Relaxed structures from a DFT study of an N vacancy near the interface of Si3N4 on Si(001)

They can include metastable forms and reference structures, such as a clean host or a free molecule. Learned potentials proposed many of the starting structures, and made any amorphous part.

A periodic cell (H18N71Si163, charge +1), relaxed in r2SCAN:
252
Lattice="11.5491 0 0 0 11.5491 0 0.5542 0.4135 28.1478" pbc="T T T"
N 6.831 3.535 0.02
N 11.365 5.042 0.075
Si 6.565 8.941 0.058
N 6.564 10.624 0.153
H 0.076 6.003 0.264
N 4.008 3.976 0.482
N 4.146 0.18 0.596
Si 9.718 0.456 0.816
Si 9.896 4.566 0.978
Si 9.716 8.46 0.968
Si 2.452 3.48 1.16
Si 5.618 3.805 1.216
Si 2.801 7.727 1.332
Si 2.534 11.51 1.263
Si 5.64 11.4 1.438
Si 5.199 7.827 1.551
Si 9.96 2.374 2.222
Si 2.103 5.671 2.354
Si 9.756 6.391 2.38
Si 5.873 5.805 2.516
Si 9.626 10.196 2.485
Si 5.978 1.919 2.576
Si 2.15 9.63 2.593
Si 2.258 1.811 2.71
Si 5.71 9.663 2.946
Si 8.025 2.161 3.722
Si 0.167 6.056 3.71
Si 0.192 2.15 3.793
Si 7.862 6.049 3.776
Si 0.087 9.877 3.777
Si 3.952 5.768 3.891
Si 7.821 9.841 3.958
Si 4.136 1.93 4.06
Si 3.831 9.727 4.23
Si 0.174 4.108 5.116
Si 7.921 4.076 5.117
Si 0.155 0.223 5.195
Si 7.885 0.268 5.223
Si 0.154 7.923 5.15
Si 7.845 7.882 5.247
Si 4.037 3.925 5.306
Si 3.939 7.692 5.324
Si 3.996 0.119 5.495
Si 9.819 4.055 6.519
Si 9.799 0.177 6.6
Si 2.054 4.029 6.568
Si 6.013 4.029 6.56
Si 2.011 7.84 6.616
Si 5.922 7.833 6.6
Si 9.799 7.854 6.559
Si 2.004 0.198 6.689
Si 6.006 0.182 6.683
Si 9.805 2.147 7.915
Si 9.805 5.944 7.938
Si 9.797 9.765 7.949
Si 2.032 2.149 7.986
Si 5.972 2.143 7.977
Si 2.047 5.929 7.964
Si 5.963 5.927 7.959
Si 2.06 9.761 7.972
Si 5.965 9.751 7.969
Si 4.004 2.15 9.291
Si 7.904 2.146 9.314
Si 11.679 2.144 9.347
Si 7.881 5.944 9.312
Si 11.703 5.929 9.338
Si 4.005 5.953 9.284
Si 7.876 9.734 9.335
Si 11.71 9.738 9.346
Si 4.013 9.768 9.299
Si 4.015 0.177 10.587
Si 7.887 0.177 10.595
Si 11.713 0.165 10.617
Si 3.998 4.066 10.675
Si 7.878 4.062 10.71
Si 11.71 4.056 10.737
Si 4.013 7.843 10.694
Si 7.867 7.816 10.736
Si 11.717 7.814 10.746
Si 2.102 0.193 11.946
Si 5.948 0.213 11.913
Si 5.915 4.08 12.037
Si 9.796 11.657 11.954
Si 2.108 4.075 12.084
Si 9.794 4.069 12.086
Si 2.116 7.825 12.111
Si 5.916 7.826 12.097
Si 9.787 7.784 12.109
Si 9.816 2.046 13.241
Si 2.146 2.095 13.331
Si 5.887 2.117 13.298
Si 2.073 9.846 13.321
Si 5.984 9.866 13.276
Si 9.788 9.757 13.361
Si 2.136 5.924 13.587
Si 5.886 5.909 13.553
Si 9.799 5.916 13.59
Si 7.868 2.002 14.497
Si 11.732 2.012 14.571
Si 4.049 10.005 14.56
Si 7.858 9.738 14.697
Si 11.71 9.767 14.707
Si 4.026 2.187 14.765
Si 7.811 5.847 14.921
Si 11.763 5.926 14.975
Si 4.025 5.916 15.095
Si 7.857 11.735 15.934
Si 7.881 3.719 16.038
Si 4.116 8.201 15.961
Si 11.657 11.718 16.002
Si 3.99 0.276 16.098
Si 11.718 3.786 16.063
Si 7.773 7.861 16.17
Si 11.853 7.972 16.244
Si 3.976 3.797 16.544
H 9.641 9.788 17.158
Si 9.713 0.668 17.282
Si 9.809 3.143 17.254
Si 9.761 8.295 17.313
Si 5.99 11.686 17.349
Si 2.374 8.676 17.395
Si 1.993 11.781 17.399
Si 5.889 8.529 17.454
Si 6.163 3.207 17.578
Si 1.794 3.304 17.701
N 6.1 10.141 18.151
N 2.139 10.248 18.267
N 6.198 1.534 18.494
N 1.637 1.646 18.473
N 2.793 7.409 18.534
N 9.823 4.005 18.844
N 6.718 4.271 18.848
N 5.611 7.47 18.795
H 6.921 10.111 18.77
N 1.315 4.522 18.903
H 11.61 7.292 18.938
H 6.446 7.152 19.271
N 4.021 5.037 19.421
Si 4.18 6.796 19.425
Si 10.008 11.134 19.388
N 11.207 9.862 19.512
Si 8.273 4.09 19.62
Si 1.4 7.394 19.55
Si 9.868 8.701 19.62
Si 11.329 4.258 19.747
Si 1.333 10.151 19.837
Si 0.806 1.38 20.044
Si 6.678 1.522 20.131
Si 5.58 4.646 20.102
N 8.794 10.094 20.086
N 10.707 0.848 20.242
Si 2.427 4.876 20.222
H 10.087 1.633 20.401
N 7.818 2.641 20.567
N 0.471 2.932 20.641
H 6.144 5.892 20.602
N 1.82 8.749 20.577
N 1.739 6.335 20.782
H 6.207 9.073 20.818
N 1.653 11.579 20.812
H 4.026 10.199 20.889
N 9.268 7.776 20.983
N 8.333 5.046 21.066
N 10.909 5.069 21.256
N 4.21 6.909 21.257
N 5.937 0.874 21.504
Si 2.658 7.614 21.565
Si 8.382 9.283 21.59
N 6.655 9.47 21.643
N 5.362 3.845 21.658
Si 9.552 6.16 21.677
N 2.822 4.333 21.801
N 4.056 10.481 21.867
Si 11.212 3.476 22.032
Si 8.25 3.616 21.996
Si 4.222 5.315 22.191
Si 2.738 11.557 22.214
N 3.295 1.673 22.292
Si 4.995 2.174 22.305
Si 5.706 10.744 22.299
N 9.73 2.779 22.353
H 11.619 8.794 22.509
Si 2.423 3.06 22.849
H 11.031 11.587 22.808
N 11.327 7.98 23.039
N 2.448 8.069 23.119
N 0.754 2.953 23.218
N 8.976 9.558 23.226
N 9.278 6.431 23.41
N 7.967 3.832 23.701
N 4.247 5.798 23.846
Si 9.834 8.096 23.821
N 2.146 10.889 23.785
N 10.903 11.531 23.819
N 8.213 0.958 23.872
Si 9.081 2.433 23.898
Si 1.127 7.439 23.931
N 5.469 2.077 23.954
N 6.056 10.891 24.001
N 1.355 5.788 24.084
H 4.518 7.998 24.083
Si 9.24 11.098 24.198
Si 2.701 9.269 24.291
N 3.054 3.488 24.371
Si 6.604 0.914 24.525
H 0.588 5.289 24.531
Si 8.375 5.351 24.48
N 4.347 8.834 24.632
Si 2.812 5.169 24.738
Si 0.823 11.545 24.773
Si 11.942 2.722 24.86
N 7.015 6.303 24.876
Si 5.476 5.624 25.023
N 10.236 2.524 25.078
Si 4.435 2.801 25.152
N 1.428 8.461 25.308
Si 5.576 9.788 25.267
N 10.107 8.407 25.542
N 1.28 1.491 25.556
N 5.204 4.15 25.843
N 11.924 4.086 25.892
N 8.814 10.844 25.868
N 9.093 4.908 26.006
N 11.907 10.717 26.144
N 6.576 1.001 26.251
Si 10.28 3.745 26.251
N 6.986 8.853 26.259
Si 11.678 9.043 26.256
N 3.904 1.724 26.369
Si 6.738 7.095 26.426
Si 8.824 9.224 26.353
N 2.786 5.343 26.474
N 5.152 6.55 26.536
N 4.735 10.573 26.498
Si 5.02 0.613 27.033
Si 2.279 1.719 26.978
H 4.055 10.002 26.985
Si 4.409 5.103 27.089
Si 8.008 11.931 27.074
Si 1.388 4.583 27.157
H 10.229 3.269 27.629
Si 8.55 5.094 27.681
N 7.746 6.589 27.677
Si 11.991 11.072 27.83
N 9.039 1.334 27.922
N 2.029 3.197 27.948
H 2.975 8.328 28.049
N 11.6 9.244 28.021
N 2.022 11.883 28.02
H 7.732 2.983 28.123
H 8.346 7.313 28.064
N 8.842 8.986 28.057

A periodic cell (H18N71Si163, net moment 1 μB), relaxed in r2SCAN:
252
Lattice="11.5491 0 0 0 11.5491 0 0.5542 0.4135 28.1478" pbc="T T T"
N 6.837 3.533 0.029
Si 6.568 8.938 0.046
N 11.371 5.04 0.081
N 6.572 10.621 0.157
H 0.071 6.007 0.256
N 4.01 3.979 0.485
N 4.151 0.18 0.598
Si 9.721 0.456 0.814
Si 9.898 4.565 0.978
Si 9.72 8.462 0.967
Si 2.455 3.479 1.159
Si 5.62 3.805 1.218
Si 2.808 7.726 1.335
Si 2.539 11.51 1.262
Si 5.645 11.397 1.435
Si 5.206 7.829 1.549
Si 9.963 2.374 2.222
Si 2.107 5.671 2.356
Si 9.761 6.391 2.381
Si 5.877 5.806 2.517
Si 9.631 10.197 2.486
Si 5.98 1.916 2.576
Si 2.155 9.63 2.594
Si 2.263 1.811 2.71
Si 5.714 9.663 2.946
Si 8.027 2.162 3.723
Si 0.171 6.056 3.712
Si 0.195 2.15 3.795
Si 7.866 6.05 3.777
Si 0.091 9.877 3.778
Si 3.956 5.769 3.893
Si 7.825 9.841 3.958
Si 4.14 1.93 4.062
Si 3.835 9.727 4.232
Si 0.177 4.108 5.118
Si 7.924 4.076 5.119
Si 0.158 0.223 5.198
Si 7.887 0.268 5.224
Si 0.158 7.923 5.153
Si 7.849 7.882 5.249
Si 4.041 3.926 5.308
Si 3.942 7.693 5.327
Si 3.999 0.12 5.498
Si 9.822 4.056 6.521
Si 9.802 0.178 6.602
Si 2.058 4.029 6.571
Si 6.016 4.029 6.563
Si 2.015 7.841 6.62
Si 5.926 7.834 6.603
Si 9.802 7.855 6.561
Si 2.007 0.199 6.692
Si 6.008 0.183 6.686
Si 9.807 2.147 7.919
Si 9.807 5.945 7.941
Si 2.035 2.15 7.991
Si 5.974 2.143 7.981
Si 2.05 5.929 7.967
Si 5.966 5.928 7.963
Si 2.063 9.763 7.976
Si 5.967 9.752 7.974
Si 9.799 9.766 7.953
Si 7.906 2.146 9.319
Si 4.007 2.15 9.297
Si 7.884 5.945 9.316
Si 11.706 5.93 9.34
Si 4.008 5.953 9.289
Si 7.879 9.735 9.34
Si 11.711 9.74 9.35
Si 4.016 9.77 9.305
Si 11.681 2.147 9.352
Si 4.017 0.178 10.594
Si 7.889 0.178 10.602
Si 11.714 0.167 10.623
Si 4.001 4.067 10.681
Si 7.88 4.063 10.716
Si 11.711 4.06 10.741
Si 4.015 7.843 10.7
Si 7.869 7.816 10.742
Si 11.718 7.816 10.748
Si 5.95 0.215 11.922
Si 2.103 0.197 11.952
Si 5.917 4.082 12.045
Si 9.798 11.659 11.961
Si 2.109 4.077 12.088
Si 9.796 4.071 12.093
Si 2.115 7.827 12.114
Si 5.917 7.826 12.103
Si 9.789 7.782 12.114
Si 9.814 2.049 13.249
Si 2.145 2.099 13.338
Si 5.887 2.119 13.308
Si 2.075 9.847 13.325
Si 5.987 9.866 13.283
Si 9.791 9.755 13.364
Si 2.137 5.928 13.59
Si 5.886 5.911 13.562
Si 9.796 5.917 13.599
Si 7.868 2.007 14.509
Si 11.73 2.013 14.579
Si 4.05 10.013 14.565
Si 7.864 9.737 14.703
Si 11.713 9.768 14.712
Si 4.021 2.2 14.772
Si 7.809 5.841 14.935
Si 11.764 5.922 14.979
Si 4.021 5.917 15.101
Si 7.85 11.732 15.936
Si 4.127 8.206 15.962
Si 11.651 11.718 16.011
Si 3.999 0.285 16.099
Si 7.85 3.716 16.058
Si 11.706 3.784 16.075
Si 7.779 7.862 16.179
Si 11.861 7.97 16.247
Si 3.982 3.811 16.555
H 9.646 9.773 17.17
Si 9.703 0.664 17.288
Si 9.79 3.147 17.265
Si 9.772 8.28 17.324
Si 2.388 8.677 17.398
Si 5.995 11.73 17.367
Si 1.997 11.783 17.396
Si 5.895 8.55 17.463
Si 6.14 3.186 17.616
Si 1.792 3.307 17.706
N 6.091 10.162 18.147
N 2.149 10.249 18.263
N 1.629 1.643 18.469
N 6.168 1.578 18.474
N 2.807 7.408 18.535
N 6.716 4.293 18.842
N 5.618 7.478 18.796
H 6.884 10.143 18.802
N 9.814 4.006 18.851
N 1.311 4.519 18.912
H 11.624 7.296 18.936
H 6.457 7.134 19.247
N 4.022 5.034 19.427
Si 4.195 6.789 19.432
Si 9.985 11.118 19.39
N 11.218 9.86 19.504
Si 8.252 4.075 19.64
Si 1.413 7.397 19.55
Si 9.901 8.674 19.635
Si 11.32 4.25 19.751
Si 1.34 10.153 19.834
Si 0.794 1.37 20.041
Si 6.914 1.278 20.097
Si 5.588 4.629 20.109
N 8.819 10.03 20.078
N 10.695 0.835 20.239
Si 2.427 4.878 20.227
H 10.072 1.618 20.398
N 7.79 2.665 20.583
N 0.465 2.919 20.64
H 6.135 5.891 20.595
N 1.834 8.753 20.576
N 1.741 6.341 20.785
H 6.213 9.092 20.822
N 1.654 11.58 20.811
H 4.033 10.184 20.905
N 9.294 7.755 21
N 8.336 5.05 21.081
N 10.918 5.058 21.265
N 4.215 6.907 21.263
N 5.96 0.885 21.529
Si 2.667 7.615 21.565
Si 8.384 9.269 21.584
N 6.662 9.482 21.65
N 5.353 3.868 21.678
Si 9.557 6.142 21.684
N 2.813 4.338 21.809
N 4.064 10.483 21.878
Si 11.213 3.464 22.034
Si 8.243 3.599 21.987
Si 4.23 5.304 22.192
Si 2.753 11.566 22.206
N 3.307 1.676 22.294
Si 5.027 2.17 22.282
Si 5.725 10.791 22.283
N 9.735 2.774 22.367
H 11.623 8.79 22.501
Si 2.432 3.055 22.848
H 11.032 11.587 22.811
N 11.336 7.987 23.049
N 2.455 8.072 23.12
N 0.761 2.946 23.22
N 8.98 9.553 23.229
N 9.291 6.425 23.422
N 7.971 3.829 23.707
Si 9.839 8.092 23.819
N 2.151 10.895 23.786
N 10.906 11.528 23.822
N 8.22 0.959 23.889
Si 9.084 2.436 23.904
N 4.247 5.798 23.851
Si 1.136 7.444 23.934
N 5.471 2.086 23.957
N 6.061 10.896 24.005
N 1.358 5.794 24.091
H 4.525 8.012 24.072
Si 9.239 11.096 24.197
Si 2.709 9.277 24.285
N 3.051 3.488 24.379
Si 6.603 0.92 24.521
H 0.584 5.293 24.52
Si 8.38 5.344 24.478
N 4.35 8.834 24.64
Si 2.814 5.169 24.738
Si 0.827 11.546 24.77
Si 11.946 2.723 24.86
N 7.019 6.298 24.882
Si 5.477 5.623 25.022
N 10.242 2.521 25.087
Si 4.438 2.804 25.147
N 1.439 8.466 25.313
Si 5.578 9.798 25.258
N 10.116 8.404 25.546
N 1.281 1.49 25.562
N 5.205 4.152 25.849
N 11.928 4.086 25.895
N 8.822 10.842 25.874
N 9.096 4.905 26.014
N 11.911 10.719 26.145
N 6.58 1.002 26.255
Si 10.285 3.743 26.253
N 6.993 8.851 26.267
Si 11.685 9.043 26.253
N 3.908 1.727 26.373
Si 6.742 7.092 26.426
Si 8.833 9.221 26.353
N 2.789 5.345 26.479
N 5.156 6.552 26.541
N 4.745 10.571 26.505
Si 5.025 0.615 27.03
Si 2.284 1.72 26.976
H 4.057 10.001 26.981
Si 4.411 5.105 27.089
Si 8.011 11.93 27.07
Si 1.392 4.584 27.156
H 10.238 3.273 27.636
Si 8.552 5.093 27.681
N 7.746 6.586 27.684
Si 11.996 11.073 27.828
N 9.038 1.333 27.927
N 2.031 3.197 27.952
N 11.606 9.245 28.023
N 2.026 11.884 28.023
H 7.733 2.98 28.126
H 8.351 7.31 28.065
H 2.978 8.326 28.052
N 8.848 8.981 28.06

A periodic cell (H18N71Si163, net moment 1 μB), relaxed in r2SCAN:
252
Lattice="11.5491 0 0 0 11.5491 0 0.5542 0.4135 28.1478" pbc="T T T"
N 6.815 3.537 0.012
N 11.341 5.048 0.085
Si 6.569 8.941 0.069
N 6.564 10.622 0.159
H 0.072 5.996 0.304
N 3.999 3.988 0.494
N 4.143 0.171 0.603
Si 9.718 0.451 0.826
Si 9.873 4.567 0.988
Si 9.719 8.455 0.967
Si 2.443 3.486 1.175
Si 5.613 3.806 1.223
Si 2.803 7.728 1.334
Si 2.529 11.508 1.271
Si 5.638 11.397 1.448
Si 5.199 7.822 1.552
Si 9.956 2.374 2.225
Si 2.1 5.676 2.362
Si 9.748 6.392 2.386
Si 5.875 5.803 2.523
Si 9.629 10.19 2.485
Si 5.975 1.918 2.578
Si 2.148 9.626 2.597
Si 2.255 1.809 2.713
Si 5.713 9.656 2.949
Si 8.022 2.158 3.722
Si 0.162 6.051 3.714
Si 0.188 2.148 3.796
Si 7.86 6.047 3.785
Si 0.087 9.871 3.781
Si 3.951 5.766 3.895
Si 7.825 9.834 3.958
Si 4.134 1.928 4.06
Si 3.832 9.72 4.232
Si 0.178 4.103 5.121
Si 7.925 4.069 5.122
Si 0.156 0.218 5.199
Si 7.888 0.263 5.222
Si 0.157 7.917 5.157
Si 4.04 3.921 5.309
Si 3.939 7.687 5.332
Si 7.847 7.879 5.255
Si 3.999 0.114 5.493
Si 9.824 4.046 6.522
Si 9.801 0.17 6.6
Si 2.059 4.019 6.572
Si 6.017 4.023 6.564
Si 2.012 7.83 6.624
Si 5.923 7.828 6.607
Si 9.802 7.847 6.563
Si 2.007 0.189 6.688
Si 6.008 0.176 6.681
Si 9.814 2.136 7.916
Si 9.811 5.935 7.938
Si 9.799 9.761 7.947
Si 2.044 2.137 7.988
Si 5.978 2.135 7.979
Si 2.055 5.917 7.967
Si 5.969 5.92 7.962
Si 5.966 9.748 7.971
Si 2.064 9.756 7.973
Si 4.014 2.136 9.297
Si 7.914 2.136 9.315
Si 11.691 2.131 9.349
Si 4.012 5.94 9.289
Si 7.889 5.935 9.312
Si 11.711 5.916 9.336
Si 7.88 9.727 9.333
Si 11.711 9.733 9.343
Si 4.015 9.759 9.303
Si 4.023 0.166 10.597
Si 7.897 0.166 10.598
Si 11.723 11.703 10.626
Si 11.723 4.043 10.737
Si 4.011 4.053 10.681
Si 7.89 4.051 10.712
Si 4.018 7.832 10.696
Si 7.875 7.808 10.735
Si 11.729 7.807 10.733
Si 5.959 0.197 11.917
Si 2.11 0.18 11.958
Si 5.93 4.067 12.038
Si 9.805 11.646 11.961
Si 2.119 4.063 12.085
Si 9.808 4.056 12.084
Si 2.117 7.814 12.105
Si 5.923 7.812 12.092
Si 9.805 7.771 12.092
Si 9.817 2.037 13.249
Si 2.148 2.087 13.34
Si 5.891 2.104 13.298
Si 2.093 9.827 13.327
Si 6.001 9.844 13.275
Si 9.819 9.734 13.353
Si 5.895 5.897 13.548
Si 2.143 5.92 13.581
Si 9.818 5.912 13.575
Si 7.868 1.986 14.508
Si 11.731 2.011 14.583
Si 4.069 9.985 14.567
Si 7.889 9.702 14.677
Si 11.736 9.76 14.718
Si 4.03 2.164 14.768
Si 7.83 5.844 14.903
Si 11.772 5.919 14.977
Si 4.03 5.907 15.088
Si 7.888 11.687 15.907
Si 7.883 3.734 16.022
Si 4.163 8.179 15.97
Si 11.676 11.715 16.011
Si 4.028 0.252 16.1
Si 11.692 3.787 16.077
Si 7.807 7.842 16.17
Si 0.341 7.96 16.253
Si 3.972 3.797 16.517
H 9.66 9.773 17.179
Si 9.719 0.665 17.27
Si 9.776 3.141 17.272
Si 9.793 8.278 17.315
Si 6.048 11.651 17.331
Si 2.425 8.655 17.403
Si 2.026 11.78 17.389
Si 6.158 3.224 17.525
Si 5.932 8.478 17.482
Si 1.78 3.323 17.695
N 6.117 10.101 18.173
N 2.173 10.242 18.266
N 6.279 1.528 18.368
N 1.651 1.656 18.474
N 2.85 7.368 18.551
N 5.671 7.335 18.783
H 6.935 10.093 18.798
N 9.741 4.017 18.865
N 6.606 4.376 18.851
N 1.259 4.545 18.905
H 11.645 7.288 18.934
H 6.501 6.839 19.087
Si 4.23 6.687 19.408
Si 10.012 11.136 19.366
N 3.96 4.944 19.476
Si 1.435 7.382 19.539
N 11.223 9.868 19.513
Si 8.148 4.148 19.622
Si 9.886 8.704 19.619
Si 11.263 4.261 19.733
Si 1.349 10.155 19.816
Si 0.803 1.39 20.027
Si 5.269 3.928 19.977
Si 6.29 1.825 20.078
N 8.814 10.085 20.07
N 10.706 0.86 20.22
H 10.074 1.642 20.338
Si 2.349 4.858 20.254
N 7.706 2.707 20.578
N 0.472 2.948 20.636
N 1.855 8.755 20.551
N 1.746 6.35 20.811
H 6.227 9.124 20.786
N 1.652 11.588 20.805
H 4.027 10.234 20.879
N 9.277 7.792 20.991
N 8.276 5.101 21.084
N 4.253 6.882 21.231
N 10.876 5.068 21.262
N 5.878 0.912 21.519
Si 2.697 7.642 21.538
Si 8.386 9.306 21.572
N 6.659 9.504 21.629
Si 9.526 6.182 21.677
N 2.839 4.325 21.816
Si 8.328 3.599 21.934
N 5.347 4.086 21.863
N 4.05 10.488 21.866
Si 11.218 3.481 22.028
Si 4.164 5.41 22.229
Si 2.717 11.548 22.209
N 3.256 1.68 22.345
N 9.753 2.739 22.336
H 6.255 4.293 22.28
Si 5.712 10.783 22.279
Si 4.942 2.09 22.392
H 11.607 8.787 22.459
H 11.025 11.6 22.809
Si 2.411 3.086 22.892
N 11.324 7.995 23.027
N 2.46 8.076 23.098
N 0.745 2.983 23.233
N 8.974 9.576 23.22
N 9.265 6.454 23.413
N 7.974 3.848 23.641
Si 9.831 8.115 23.811
N 2.136 10.892 23.782
N 10.898 11.546 23.82
N 8.204 0.967 23.879
Si 9.071 2.437 23.881
N 4.186 5.861 23.891
Si 1.127 7.454 23.904
N 5.463 2.094 24.007
N 6.046 10.908 23.996
N 1.331 5.802 24.093
H 4.512 8.002 24.093
Si 9.234 11.106 24.197
Si 2.701 9.275 24.282
N 3.043 3.515 24.408
Si 6.605 0.914 24.547
H 0.55 5.319 24.53
Si 8.357 5.365 24.462
N 4.345 8.846 24.627
Si 2.778 5.197 24.779
Si 0.816 11.553 24.775
Si 11.927 2.733 24.872
N 6.983 6.303 24.867
Si 5.434 5.661 25.044
N 10.221 2.542 25.066
Si 4.419 2.827 25.196
N 1.428 8.469 25.288
Si 5.575 9.8 25.261
N 10.108 8.418 25.532
N 1.273 1.5 25.558
N 11.907 4.092 25.908
N 5.181 4.185 25.863
N 8.81 10.851 25.866
N 9.065 4.911 25.99
N 11.909 10.72 26.144
Si 10.256 3.756 26.246
N 6.985 8.861 26.245
Si 11.68 9.045 26.248
N 6.575 1.005 26.267
Si 8.822 9.229 26.348
N 3.897 1.732 26.391
Si 6.73 7.11 26.423
N 2.761 5.371 26.509
N 4.73 10.58 26.493
N 5.138 6.581 26.556
Si 5.016 0.614 27.046
Si 2.267 1.723 26.992
H 4.062 10.001 26.986
Si 4.39 5.135 27.117
Si 8.01 11.93 27.084
Si 1.367 4.587 27.18
H 10.178 3.265 27.617
Si 8.535 5.095 27.675
N 7.743 6.595 27.663
Si 11.988 11.069 27.834
N 9.045 1.33 27.925
N 2.019 3.2 27.955
H 2.976 8.332 28.05
N 11.601 9.238 28.012
N 2.018 11.882 28.022
H 7.718 2.986 28.12
H 8.345 7.315 28.055
N 8.844 8.986 28.05
